Relaxed structures from a DFT study of a Si dangling bond (backed by three Si, a centre of the Pb family) near the interface of SiO2 on Si(110)

They can include metastable forms and reference structures, such as a clean host or a free molecule. Learned potentials proposed many of the starting structures, and made any amorphous part.

A reaction's end (ClH6O73Si152, net moment 1 μB), relaxed in r2SCAN:
232
Lattice="10.8886 0 0 0 11.5491 0 -0.1241 0.8352 31.0585" pbc="T T T"
Si 1.526 4.1 0.529
Si 1.507 0.318 0.603
Si 7.934 2.161 0.623
Si 7.971 6.085 0.638
Si 2.872 6.048 0.676
Si 1.442 7.902 0.67
Si 2.732 9.871 0.696
Si 6.637 0.212 0.831
Si 2.911 2.203 0.758
Si 6.682 4.136 0.843
Si 8.079 9.93 0.802
Si 6.699 8.038 0.858
Si 9.512 2.201 2.426
Si 0.037 4.117 2.429
Si 9.53 6.042 2.445
Si 0.022 0.299 2.485
Si 0.005 7.96 2.55
Si 9.553 9.909 2.613
Si 4.077 6.043 2.693
Si 4.001 9.885 2.684
Si 5.353 0.251 2.758
Si 4.058 2.209 2.777
Si 5.407 4.121 2.774
Si 5.39 7.995 2.771
Si 8.193 2.196 4.442
Si 8.196 6.043 4.449
Si 1.302 0.282 4.498
Si 1.296 4.128 4.467
Si 1.308 7.965 4.527
Si 8.19 9.9 4.547
Si 6.826 0.271 4.568
Si 2.644 2.206 4.604
Si 6.844 4.122 4.588
Si 2.662 6.044 4.552
Si 6.837 7.971 4.593
Si 2.645 9.898 4.571
Si -0.026 0.274 6.446
Si 9.508 2.196 6.41
Si 10.857 4.126 6.418
Si 9.505 6.051 6.417
Si 5.433 0.276 6.469
Si 4.066 2.202 6.473
Si 5.441 4.122 6.479
Si 4.066 6.042 6.453
Si -0.024 7.968 6.465
Si 5.432 7.969 6.484
Si 4.064 9.899 6.461
Si 9.515 9.896 6.48
Si 8.145 2.197 8.343
Si 1.344 4.123 8.348
Si 8.14 6.052 8.346
Si 1.352 0.272 8.37
Si 6.784 0.273 8.391
Si 2.709 2.2 8.381
Si 6.788 4.122 8.399
Si 2.714 6.044 8.379
Si 1.355 7.969 8.381
Si 6.777 7.972 8.412
Si 2.715 9.897 8.395
Si 8.14 9.895 8.389
Si 4.067 2.198 10.293
Si 9.509 2.194 10.268
Si -0.024 4.125 10.273
Si 5.43 4.122 10.319
Si 4.07 6.045 10.307
Si 9.509 6.053 10.264
Si -0.007 7.971 10.308
Si 5.428 7.973 10.343
Si 4.069 9.898 10.329
Si 9.516 9.891 10.298
Si -0.018 11.818 10.296
Si 5.428 11.822 10.313
Si 2.686 2.196 12.185
Si 8.152 2.192 12.198
Si 1.334 4.127 12.203
Si 6.796 4.125 12.234
Si 2.705 6.045 12.221
Si 8.157 6.053 12.193
Si 1.357 7.974 12.242
Si 8.169 9.892 12.225
Si 1.334 11.814 12.233
Si 6.798 11.807 12.226
Si 6.793 7.981 12.27
Si 2.707 9.903 12.257
Si 4.074 2.181 14.065
Si 9.53 2.188 14.104
Si -0.014 4.12 14.14
Si 5.419 4.112 14.149
Si 4.082 6.062 14.132
Si 9.525 6.069 14.101
Si 5.424 11.818 14.139
Si 0.01 7.973 14.177
Si 5.409 7.99 14.196
Si 4.04 9.903 14.21
Si 9.523 9.874 14.152
Si -0.01 11.811 14.179
Si 8.09 6.085 15.95
Si 2.773 2.159 15.99
Si 8.213 2.192 16.033
Si 1.468 4.108 15.984
Si 6.828 4.122 16.033
Si 2.719 6.068 16.036
Si 8.086 9.861 16.017
Si 6.816 11.816 16.033
Si 1.332 11.841 16.135
Si 1.3 7.967 16.167
Si 6.676 7.979 16.184
Si 2.676 9.892 16.169
Si 4.388 2.178 17.648
Si 9.487 5.964 17.787
Si 9.635 2.328 17.936
Si 0.144 4.218 17.865
Si 9.389 9.936 17.935
Si 5.507 4.158 17.978
Si 4.005 5.969 17.992
Si 10.699 7.968 18.044
Si 5.496 11.734 17.968
Si 10.8 11.789 18.048
Si 5.257 7.93 18.177
Si 3.958 9.972 18.174
O 8.593 2.765 19.145
O 8.565 5.525 19.094
O 3.074 5.86 19.345
O 8.508 10.077 19.333
O 6.42 11.708 19.329
O 6.366 4.127 19.392
O 0.824 4.476 19.363
O 3.058 10.301 19.529
O 0.663 11.445 19.475
Cl 2.494 2.127 19.564
O 6.077 7.66 19.601
Si 7.955 4.15 19.702
H 1.434 2.225 20.331
Si 1.856 5.345 20.266
Si 7.423 10.841 20.251
Si 0.288 7.935 20.353
Si 1.721 10.64 20.401
O 1.068 6.609 20.88
O 1.088 9.238 20.884
H 9.829 7.952 20.956
Si 6.093 8.183 21.126
O 6.646 9.704 21.102
O 8.299 4.158 21.255
O 8.081 11.885 21.296
O 2.41 4.489 21.516
O 1.941 11.498 21.748
O 4.608 8.22 21.791
O 6.965 7.207 22.103
O 4.912 4.009 22.363
O 3.1 2.108 22.52
Si 3.322 3.711 22.577
Si 8.721 4.621 22.723
Si 7.674 0.849 22.778
O 6.586 2.037 22.753
O 9.183 6.181 22.807
Si 2.062 0.969 22.998
O 9.954 3.734 23.246
Si 8.09 7.286 23.285
O 0.674 1.688 23.421
Si 6.062 3.433 23.367
Si 4.429 8.335 23.399
O 8.395 8.883 23.446
O 8.995 1.3 23.563
O 7.351 4.395 23.58
O 6.986 11.185 23.563
O 3.175 9.261 23.774
Si 10.184 2.301 23.969
O 4.134 6.858 24.016
O 5.799 8.941 24.031
O 2.926 4.121 24.102
Si 7.205 9.733 24.192
O 2.615 11.738 24.302
H 0.338 9.128 24.628
O 0.744 9.997 24.647
O 5.337 3.282 24.82
O 7.829 6.86 24.848
Si 2.339 10.215 24.782
Si 3.904 3.818 25.369
O 10.118 2.535 25.576
Si 3.633 6.699 25.554
O 2.029 6.964 25.651
O 7.572 9.944 25.752
O 10.305 7.157 25.906
O 9.077 4.887 26.126
O 4.035 5.243 26.138
Si 8.821 6.484 26.077
H 6.678 0.734 26.292
O 3.268 2.687 26.314
O 2.834 9.985 26.311
O 4.398 7.854 26.375
Si 9.46 3.44 26.745
Si 0.818 7.022 26.719
Si 6.757 10.909 26.785
O 5.283 10.31 26.966
Si 4.071 9.277 27.075
O 8.12 2.801 27.402
O 8.154 7.046 27.433
O 1.374 1.291 27.569
O 0.886 5.724 27.65
Si 2.649 2.264 27.733
O 1.013 8.274 27.706
O 10.469 3.571 28.008
O 7.472 10.869 28.235
O 9.862 12.019 28.339
O 2.172 3.605 28.515
O 9.681 9.416 28.494
O 3.74 1.465 28.627
Si 0.794 4.446 28.609
O 3.859 8.894 28.635
O 7.379 4.955 28.705
Si 0.539 12.111 28.743
O 5.922 2.841 28.845
Si 7.445 3.356 28.768
Si 7.425 6.554 28.782
O 5.917 7.146 28.861
Si 0.353 9.168 28.858
O 1.109 10.602 28.917
Si 8.929 10.8 28.879
Si 4.766 7.991 29.634
Si 4.806 2.049 29.691
O 8.298 2.91 30.085
O 8.305 6.983 30.088
O 0.671 1.324 30.169
O 0.558 4.872 30.152
O 0.463 8.506 30.326
O 3.771 6.987 30.43
O 5.536 0.887 30.545
O 8.858 10.883 30.486
O 5.519 8.994 30.649
H 3.547 10.705 30.611
O 4.012 3.032 30.7
H 5.6 5.032 30.769

A reaction's end (ClH6O73Si152, net moment 1 μB), relaxed in r2SCAN:
232
Lattice="10.8886 0 0 0 11.5491 0 -0.1241 0.8352 31.0585" pbc="T T T"
Si 1.536 4.099 0.533
Si 1.517 0.319 0.609
Si 7.944 2.162 0.624
Si 7.978 6.084 0.64
Si 2.88 6.05 0.675
Si 1.45 7.902 0.674
Si 2.74 9.87 0.702
Si 6.649 0.211 0.835
Si 2.922 2.203 0.765
Si 6.689 4.135 0.847
Si 8.089 9.927 0.806
Si 6.706 8.037 0.86
Si 9.521 2.198 2.432
Si 0.048 4.113 2.436
Si 9.538 6.038 2.449
Si 0.032 0.296 2.49
Si 0.013 7.955 2.555
Si 9.562 9.906 2.619
Si 4.085 6.038 2.695
Si 4.011 9.882 2.69
Si 5.364 0.248 2.763
Si 4.067 2.204 2.787
Si 5.416 4.117 2.781
Si 5.399 7.99 2.775
Si 1.311 0.276 4.504
Si 8.203 2.19 4.451
Si 1.305 4.121 4.477
Si 8.206 6.036 4.456
Si 1.317 7.958 4.532
Si 6.836 0.265 4.574
Si 2.654 2.2 4.616
Si 6.853 4.115 4.596
Si 2.672 6.037 4.557
Si 6.846 7.964 4.598
Si 2.655 9.892 4.577
Si 8.198 9.893 4.553
Si 9.516 2.187 6.423
Si -0.022 4.117 6.43
Si 9.514 6.041 6.426
Si -0.017 0.265 6.452
Si 5.444 0.267 6.476
Si 4.076 2.194 6.488
Si 5.451 4.113 6.49
Si 4.076 6.032 6.46
Si -0.015 7.959 6.471
Si 5.443 7.959 6.49
Si 4.075 9.889 6.467
Si 9.524 9.887 6.488
Si 1.361 0.26 8.373
Si 6.792 0.261 8.4
Si 2.719 2.189 8.4
Si 8.155 2.186 8.362
Si 1.354 4.11 8.361
Si 6.796 4.11 8.413
Si 2.723 6.031 8.388
Si 8.151 6.038 8.358
Si 1.365 7.957 8.387
Si 6.787 7.958 8.42
Si 2.725 9.884 8.401
Si 8.149 9.883 8.399
Si 4.073 2.185 10.319
Si 9.519 2.18 10.291
Si -0.01 4.109 10.291
Si 5.44 4.107 10.336
Si 4.076 6.029 10.319
Si 9.524 6.036 10.275
Si 0.002 7.957 10.314
Si 4.078 9.879 10.336
Si 9.524 9.877 10.31
Si -0.006 11.804 10.298
Si 5.432 11.808 10.318
Si 5.437 7.955 10.351
Si 2.696 2.182 12.221
Si 8.164 2.175 12.229
Si 1.339 4.108 12.231
Si 2.711 6.025 12.235
Si 8.176 6.032 12.204
Si 8.168 9.878 12.235
Si 1.35 11.794 12.228
Si 6.804 11.797 12.226
Si 6.812 4.111 12.25
Si 1.355 7.955 12.254
Si 6.808 7.951 12.274
Si 2.717 9.877 12.264
Si 4.101 2.185 14.096
Si 9.535 2.162 14.15
Si 9.524 6.037 14.129
Si 5.429 11.803 14.131
Si -0.014 4.093 14.169
Si 5.449 4.105 14.174
Si 4.075 6.032 14.154
Si 5.431 7.947 14.202
Si -0.009 7.962 14.181
Si 4.08 9.867 14.198
Si 9.515 9.869 14.166
Si 0.006 11.792 14.163
Si 2.816 2.189 16.037
Si 8.103 6.026 15.995
Si 2.657 6.052 16.028
Si 8.076 9.846 16.037
Si 1.449 11.82 16.034
Si 6.804 11.802 16.026
Si 8.232 2.13 16.095
Si 1.404 4.077 16.06
Si 6.822 4.066 16.094
Si 1.304 7.98 16.145
Si 6.698 7.937 16.192
Si 2.741 9.859 16.153
Si 9.494 5.977 17.849
Si 4.256 2.199 17.912
Si 9.422 9.934 17.923
Si 0.069 11.689 17.898
Si 0.1 4.141 17.996
Si 5.429 4.226 18.014
Si 3.937 6.018 17.963
Si 10.728 7.967 18.021
Si 5.508 11.773 17.971
Si 9.45 2.358 18.155
Si 5.268 7.928 18.162
Si 4.015 9.975 18.169
O 8.158 3.129 18.866
O 8.505 5.786 19.171
H 9.679 1.378 19.289
O 3.03 5.927 19.334
O 8.604 10.144 19.345
O 0.845 11.482 19.325
O 6.473 11.711 19.304
O 0.889 4.386 19.429
O 6.169 4.522 19.478
Cl 3.02 2.142 19.574
O 6.07 7.661 19.593
O 3.155 10.261 19.558
Si 7.77 4.44 19.708
Si 7.468 10.857 20.245
Si 1.861 5.358 20.288
Si 0.289 7.963 20.331
Si 1.79 10.659 20.356
O 1.095 9.28 20.823
O 1.024 6.614 20.863
H 9.832 8.01 20.934
Si 6.115 8.188 21.114
O 6.695 9.698 21.069
O 8.268 4.221 21.21
O 8.084 11.906 21.309
O 2.457 4.568 21.552
O 1.954 11.534 21.696
O 4.639 8.235 21.794
O 6.992 7.211 22.087
O 4.927 4.016 22.387
O 3.084 2.142 22.51
Si 3.335 3.735 22.593
Si 8.719 4.631 22.692
Si 7.67 0.847 22.795
O 6.59 2.04 22.775
O 9.202 6.184 22.805
Si 2.057 0.987 22.962
O 9.936 3.706 23.183
Si 8.111 7.293 23.278
O 0.662 1.674 23.41
Si 6.075 3.441 23.387
Si 4.451 8.335 23.402
O 8.413 8.891 23.439
O 8.986 1.281 23.599
O 7.365 4.404 23.573
O 6.971 11.175 23.557
O 3.2 9.267 23.77
Si 10.179 2.299 23.953
O 4.142 6.859 24.017
O 5.823 8.923 24.044
O 2.944 4.128 24.125
Si 7.22 9.73 24.194
O 2.623 11.746 24.257
O 0.761 10.003 24.627
H 0.356 9.134 24.657
O 5.361 3.296 24.845
O 7.846 6.872 24.842
Si 2.355 10.231 24.763
Si 3.924 3.826 25.388
O 10.129 2.567 25.556
Si 3.641 6.705 25.556
O 2.035 6.962 25.652
O 7.598 9.953 25.749
O 10.314 7.171 25.916
O 9.085 4.902 26.128
Si 8.829 6.497 26.077
O 4.05 5.255 26.153
H 6.706 0.742 26.295
O 3.29 2.692 26.331
O 2.85 10.011 26.296
O 4.399 7.867 26.372
Si 9.471 3.454 26.738
Si 0.83 7.03 26.725
Si 6.777 10.914 26.782
O 5.301 10.319 26.949
Si 4.08 9.295 27.065
O 8.134 2.81 27.4
O 8.154 7.054 27.432
O 1.382 1.3 27.576
Si 2.66 2.27 27.744
O 0.894 5.739 27.666
O 1.035 8.288 27.704
O 10.482 3.579 28.001
O 7.484 10.865 28.236
O 9.871 12.021 28.345
O 2.182 3.612 28.523
O 9.697 9.418 28.495
O 3.744 1.466 28.642
Si 0.802 4.452 28.614
O 3.875 8.916 28.629
O 7.379 4.959 28.703
Si 0.548 12.117 28.749
O 5.934 2.836 28.847
Si 7.455 3.36 28.766
Si 7.427 6.558 28.781
O 5.92 7.152 28.861
Si 0.369 9.174 28.86
O 1.122 10.609 28.924
Si 8.941 10.799 28.882
Si 4.771 8.003 29.63
Si 4.819 2.048 29.699
O 8.308 2.917 30.085
O 8.307 6.983 30.088
O 0.679 1.328 30.176
O 0.561 4.868 30.159
O 0.478 8.507 30.326
O 3.771 7.002 30.423
O 8.867 10.878 30.49
O 5.548 0.885 30.55
H 3.556 10.703 30.617
O 4.028 3.032 30.711
O 5.527 8.998 30.652
H 5.604 5.034 30.775

A reaction's end (ClH6O73Si152, net moment 1 μB), relaxed in r2SCAN:
232
Lattice="10.8886 0 0 0 11.5491 0 -0.1241 0.8352 31.0585" pbc="T T T"
Si 1.527 4.098 0.528
Si 1.505 0.316 0.602
Si 7.928 2.159 0.627
Si 7.963 6.084 0.641
Si 2.87 6.047 0.673
Si 1.44 7.899 0.662
Si 2.728 9.869 0.695
Si 6.63 0.209 0.829
Si 2.908 2.2 0.76
Si 6.675 4.135 0.844
Si 8.075 9.929 0.798
Si 6.692 8.039 0.853
Si 9.507 2.201 2.427
Si 0.032 4.117 2.426
Si 9.523 6.042 2.447
Si 0.016 0.298 2.482
Si -0.001 7.959 2.543
Si 9.546 9.909 2.613
Si 4.072 6.044 2.692
Si 3.994 9.885 2.685
Si 5.347 0.25 2.756
Si 4.054 2.208 2.78
Si 5.401 4.122 2.776
Si 5.385 7.997 2.769
Si 8.186 2.197 4.441
Si 1.294 0.283 4.497
Si 1.288 4.129 4.466
Si 8.19 6.044 4.452
Si 1.299 7.966 4.524
Si 8.183 9.901 4.548
Si 6.82 0.272 4.566
Si 2.636 2.208 4.605
Si 6.837 4.123 4.59
Si 2.655 6.046 4.55
Si 6.83 7.973 4.592
Si 2.636 9.899 4.571
Si 10.854 0.277 6.446
Si 9.498 2.198 6.41
Si 10.848 4.129 6.417
Si 9.495 6.053 6.423
Si 5.425 0.278 6.466
Si 4.058 2.205 6.476
Si 5.433 4.125 6.481
Si 4.059 6.045 6.451
Si 5.426 7.972 6.483
Si 10.854 7.97 6.463
Si 4.056 9.9 6.46
Si 9.505 9.899 6.485
Si 8.134 2.202 8.344
Si 1.335 4.128 8.345
Si 1.343 0.275 8.369
Si 6.772 0.276 8.39
Si 2.698 2.204 8.385
Si 6.775 4.127 8.405
Si 2.705 6.048 8.376
Si 8.13 6.055 8.356
Si 1.346 7.972 8.379
Si 6.767 7.976 8.415
Si 2.705 9.899 8.393
Si 8.131 9.899 8.398
Si 4.051 2.203 10.303
Si 9.505 2.2 10.263
Si -0.03 4.132 10.271
Si 5.414 4.128 10.326
Si 4.054 6.053 10.307
Si 9.499 6.059 10.277
Si -0.017 7.975 10.306
Si 5.414 7.979 10.344
Si 4.051 9.9 10.331
Si 9.509 9.896 10.309
Si -0.024 11.823 10.296
Si 5.412 11.825 10.308
Si 2.668 2.203 12.202
Si 8.145 2.199 12.187
Si 1.319 4.138 12.207
Si 6.791 4.13 12.235
Si 2.69 6.057 12.222
Si 8.143 6.062 12.207
Si 8.159 9.895 12.239
Si 1.319 11.818 12.24
Si 6.796 11.813 12.207
Si 1.325 7.98 12.253
Si 6.779 7.989 12.27
Si 2.688 9.904 12.26
Si 4.091 2.187 14.068
Si 9.515 2.196 14.096
Si -0.042 4.136 14.133
Si 4.087 6.069 14.117
Si 9.48 6.07 14.142
Si 5.426 11.82 14.11
Si 5.421 4.122 14.152
Si -0.03 7.981 14.194
Si 5.406 8.002 14.201
Si 4.035 9.917 14.203
Si 9.476 9.888 14.198
Si -0.038 11.812 14.176
Si 2.715 2.161 15.916
Si 8.195 2.2 16.019
Si 1.466 4.112 15.953
Si 2.725 6.068 16.009
Si 8.05 6.067 16.022
Si 6.767 11.856 16.026
Si 6.774 4.093 16.076
Si 1.339 7.98 16.126
Si 8.051 9.894 16.096
Si 1.305 11.855 16.128
Si 6.663 7.989 16.2
Si 2.677 9.92 16.158
Si 0.162 4.21 17.84
Si 9.563 6.003 17.782
Si 9.6 2.364 17.923
Si 3.987 5.975 17.973
Si 10.782 7.981 17.997
Si 9.452 9.919 17.969
Si 5.535 11.716 18.016
Si 5.527 4.2 18.091
Si 10.784 11.83 18.058
Si 5.244 7.938 18.174
Si 3.945 9.986 18.171
Si 4.698 2.16 18.88
Cl 2.644 2.128 19.142
O 8.522 2.876 19.077
O 8.825 5.631 19.22
O 6.679 11.414 19.157
O 0.848 4.435 19.337
O 3.037 5.906 19.309
O 6.503 4.524 19.395
O 8.762 9.938 19.482
O 3.038 10.299 19.522
O 0.686 11.521 19.468
O 6.082 7.674 19.59
Si 8.062 4.296 19.728
Si 1.853 5.333 20.239
H 5.206 2.131 20.277
Si 0.284 7.918 20.331
Si 7.585 10.713 20.273
Si 1.699 10.653 20.386
O 1.046 9.252 20.848
O 1.059 6.59 20.865
H 9.823 7.903 20.915
Si 6.127 8.146 21.131
O 6.757 9.635 21.147
O 8.392 4.141 21.275
O 8.114 11.865 21.279
O 2.469 4.482 21.459
O 1.944 11.486 21.739
O 4.639 8.226 21.782
O 6.973 7.151 22.113
O 4.95 3.995 22.345
O 3.124 2.097 22.426
Si 3.355 3.693 22.529
O 6.62 2.02 22.739
Si 7.714 0.836 22.761
Si 8.772 4.612 22.752
O 9.214 6.176 22.838
Si 2.091 0.978 22.963
O 10.006 3.743 23.295
Si 8.096 7.26 23.298
O 0.721 1.693 23.446
Si 6.094 3.417 23.356
Si 4.445 8.338 23.389
O 9.04 1.3 23.533
O 8.407 8.855 23.452
O 7.385 4.372 23.579
O 7.033 11.176 23.556
O 3.189 9.263 23.756
Si 10.222 2.292 23.981
O 4.137 6.86 23.998
O 5.811 8.942 24.031
O 2.946 4.083 24.058
Si 7.225 9.722 24.189
O 2.68 11.755 24.263
H 0.358 9.185 24.596
O 0.772 10.05 24.619
O 5.354 3.264 24.802
Si 2.371 10.242 24.756
O 7.818 6.838 24.858
Si 3.914 3.799 25.337
Si 3.63 6.691 25.533
O 10.12 2.505 25.591
O 2.024 6.95 25.633
O 7.59 9.935 25.75
O 10.3 7.146 25.901
O 9.082 4.872 26.13
O 4.034 5.229 26.1
Si 8.821 6.468 26.081
H 6.678 0.72 26.281
O 3.275 2.679 26.294
O 2.855 9.997 26.288
O 4.389 7.841 26.365
Si 0.818 7.02 26.706
Si 9.466 3.425 26.75
Si 6.768 10.898 26.779
O 5.301 10.286 26.964
Si 4.075 9.269 27.062
O 8.124 2.792 27.412
O 8.16 7.036 27.438
O 1.38 1.293 27.561
Si 2.657 2.266 27.716
O 0.886 5.732 27.651
O 1.017 8.282 27.681
O 10.478 3.567 28.01
O 7.481 10.872 28.231
O 9.87 12.02 28.339
O 2.183 3.61 28.494
O 9.689 9.418 28.491
O 3.745 1.467 28.615
Si 0.803 4.447 28.602
O 3.856 8.887 28.623
O 7.381 4.951 28.712
Si 0.548 12.111 28.736
Si 7.448 3.352 28.774
Si 7.425 6.55 28.785
Si 0.363 9.168 28.844
O 5.924 2.841 28.851
O 5.916 7.142 28.859
O 1.119 10.602 28.908
Si 8.937 10.801 28.877
Si 4.763 7.989 29.627
Si 4.804 2.047 29.688
O 8.3 2.907 30.092
O 0.568 4.867 30.147
O 8.301 6.982 30.092
O 0.681 1.324 30.163
O 0.477 8.5 30.309
O 3.768 6.987 30.426
O 5.531 0.884 30.544
O 8.859 10.881 30.486
O 5.514 8.994 30.643
H 3.545 10.705 30.611
O 4.005 3.026 30.698
H 5.591 5.029 30.771

A reaction's end (ClH6O73Si152, net moment 1 μB), relaxed in r2SCAN:
232
Lattice="10.8886 0 0 0 11.5491 0 -0.1241 0.8352 31.0585" pbc="T T T"
Si 1.529 4.095 0.52
Si 1.51 0.315 0.588
Si 7.931 2.163 0.608
Si 2.875 6.05 0.647
Si 7.967 6.074 0.617
Si 1.444 7.898 0.661
Si 2.732 9.867 0.685
Si 6.657 0.202 0.835
Si 2.917 2.198 0.754
Si 6.671 4.132 0.83
Si 6.706 8.033 0.847
Si 8.095 9.918 0.794
Si 9.511 2.197 2.407
Si 0.038 4.112 2.414
Si 9.525 6.033 2.427
Si 0.021 0.295 2.468
Si 0.001 7.949 2.536
Si 9.557 9.902 2.606
Si 5.352 0.241 2.748
Si 4.074 6.035 2.669
Si 3.999 9.876 2.671
Si 4.054 2.196 2.775
Si 5.398 4.111 2.761
Si 5.388 7.986 2.755
Si 8.184 2.185 4.421
Si 1.289 4.117 4.447
Si 8.187 6.031 4.431
Si 1.293 0.271 4.482
Si 2.655 6.034 4.528
Si 1.3 7.952 4.512
Si 8.182 9.889 4.533
Si 6.82 0.259 4.557
Si 2.634 2.195 4.597
Si 6.835 4.11 4.572
Si 6.829 7.96 4.578
Si 2.635 9.886 4.553
Si 10.848 0.26 6.427
Si 9.493 2.182 6.39
Si 10.842 4.113 6.386
Si 4.055 6.029 6.43
Si 9.489 6.036 6.402
Si 10.849 7.953 6.447
Si 4.049 9.884 6.443
Si 5.418 0.261 6.452
Si 4.054 2.188 6.465
Si 5.427 4.108 6.46
Si 5.419 7.956 6.465
Si 9.501 9.882 6.468
Si 1.333 0.256 8.349
Si 8.121 2.18 8.32
Si 1.327 4.107 8.305
Si 8.117 6.035 8.33
Si 6.762 0.254 8.374
Si 2.69 2.183 8.371
Si 6.765 4.106 8.383
Si 2.695 6.028 8.352
Si 1.335 7.952 8.363
Si 6.757 7.957 8.396
Si 2.694 9.879 8.373
Si 8.121 9.878 8.375
Si 9.485 2.175 10.241
Si 10.839 4.106 10.212
Si 9.483 6.034 10.248
Si 4.04 2.177 10.29
Si 5.401 4.104 10.3
Si 4.042 6.03 10.284
Si -0.035 7.951 10.286
Si 5.401 7.956 10.323
Si 4.038 9.877 10.311
Si 9.493 9.873 10.285
Si -0.041 11.801 10.27
Si 5.399 11.8 10.291
Si 1.301 4.109 12.129
Si 2.652 2.177 12.184
Si 8.122 2.171 12.17
Si 6.772 4.107 12.21
Si 2.668 6.03 12.191
Si 8.129 6.035 12.182
Si 1.307 7.953 12.23
Si 6.765 7.961 12.25
Si 2.664 9.875 12.231
Si 8.14 9.87 12.212
Si 1.299 11.793 12.211
Si 6.772 11.784 12.197
Si -0.055 4.101 14.041
Si 4.062 2.16 14.059
Si 9.484 2.17 14.084
Si 5.389 4.106 14.118
Si 9.477 6.045 14.108
Si 4.051 6.051 14.097
Si 5.383 11.779 14.095
Si 10.829 11.789 14.146
Si -0.042 7.954 14.173
Si 5.385 7.974 14.177
Si 3.998 9.873 14.178
Si 9.462 9.858 14.163
Si 1.455 4.083 15.828
Si 2.748 2.134 15.98
Si 8.111 2.162 15.985
Si 6.77 4.113 16.019
Si 2.691 6.045 15.998
Si 8.059 6.071 15.992
Si 6.729 11.796 16.009
Si 1.273 7.944 16.147
Si 2.646 9.87 16.142
Si 8.038 9.855 16.058
Si 1.3 11.819 16.08
Si 6.618 7.956 16.195
Si 0.007 4.125 17.554
Si 9.536 2.295 17.847
Si 9.493 5.942 17.819
Si 4.18 2.177 17.853
Si 5.461 4.126 17.976
Si 3.904 5.906 18
Si 9.405 9.932 17.956
Si 5.427 11.734 17.969
Si 10.789 11.831 17.994
Si 10.713 7.947 18.053
Si 5.176 7.881 18.195
Si 3.913 9.947 18.162
O 8.6 2.751 19.13
O 8.582 5.498 19.123
O 2.827 5.688 19.223
O 6.402 11.667 19.295
O 6.365 4.11 19.364
O 8.527 10.077 19.353
O 0.76 11.733 19.396
O 2.984 10.281 19.499
Cl 2.97 2.297 19.552
O 6.054 7.625 19.588
Si 7.951 4.123 19.709
H 0.779 3.594 20.247
Si 7.406 10.825 20.242
O 0.608 4.54 20.294
Si 1.688 10.8 20.343
Si 0.317 8.046 20.362
Si 1.918 5.487 20.54
O 0.853 9.505 20.814
O 1.332 6.926 20.962
H 9.87 7.873 20.962
Si 6.121 8.139 21.117
O 6.643 9.672 21.086
O 8.242 4.107 21.278
O 8.038 11.887 21.282
O 2.782 4.848 21.725
O 2.025 11.625 21.682
O 4.649 8.138 21.808
O 7.039 7.173 22.062
O 3.122 2.258 22.473
O 5.104 4.01 22.523
Si 3.503 3.813 22.697
Si 8.808 4.561 22.705
Si 7.742 0.795 22.805
O 9.252 6.127 22.772
O 6.654 1.973 22.915
Si 2.169 1.05 22.964
O 10.064 3.672 23.168
Si 8.162 7.235 23.248
Si 4.487 8.283 23.416
O 8.477 8.828 23.427
O 9.119 1.226 23.503
O 0.785 1.676 23.507
Si 6.215 3.394 23.529
O 7.091 11.113 23.586
O 7.534 4.311 23.692
O 3.251 9.242 23.773
Si 10.257 2.266 23.956
O 5.875 8.877 24.017
O 4.181 6.82 24.059
O 3.081 4.112 24.235
Si 7.285 9.655 24.197
O 2.813 11.772 24.201
O 0.843 10.133 24.546
H 0.401 9.282 24.572
Si 2.444 10.278 24.723
O 7.882 6.822 24.813
O 5.494 3.295 24.99
Si 4.046 3.825 25.506
O 10.106 2.524 25.554
Si 3.683 6.688 25.601
O 2.072 6.905 25.682
O 7.632 9.851 25.765
O 10.336 7.154 25.911
O 9.123 4.884 26.14
Si 8.853 6.474 26.067
O 4.141 5.27 26.249
H 6.828 12.238 26.236
O 2.871 10.043 26.274
O 3.382 2.684 26.415
O 4.416 7.895 26.373
Si 9.47 3.425 26.737
Si 0.846 7.005 26.728
Si 6.826 10.872 26.755
O 5.32 10.35 26.905
Si 4.099 9.329 27.05
O 8.12 2.8 27.389
O 8.154 7.034 27.409
O 1.387 1.296 27.56
O 0.874 5.721 27.682
O 1.059 8.275 27.691
Si 2.667 2.253 27.782
O 10.485 3.536 27.999
O 7.491 10.828 28.229
O 9.872 12.002 28.324
O 2.174 3.599 28.547
O 9.711 9.4 28.476
Si 0.786 4.428 28.62
O 3.892 8.96 28.615
O 3.71 1.424 28.703
Si 7.427 3.352 28.746
O 7.331 4.95 28.673
Si 0.548 12.106 28.728
O 5.912 2.806 28.825
Si 7.413 6.549 28.755
O 5.916 7.17 28.837
Si 0.383 9.162 28.841
O 1.129 10.601 28.902
Si 8.95 10.776 28.871
Si 4.77 8.022 29.609
Si 4.816 2.026 29.712
O 8.284 2.921 30.066
O 8.296 6.959 30.065
O 0.671 1.318 30.156
O 0.532 4.847 30.162
O 0.481 8.5 30.309
O 3.757 7.021 30.389
O 8.877 10.862 30.479
O 5.558 0.866 30.552
O 5.526 9.004 30.641
H 3.548 10.697 30.602
O 4.045 3.027 30.724
H 5.592 5.037 30.753
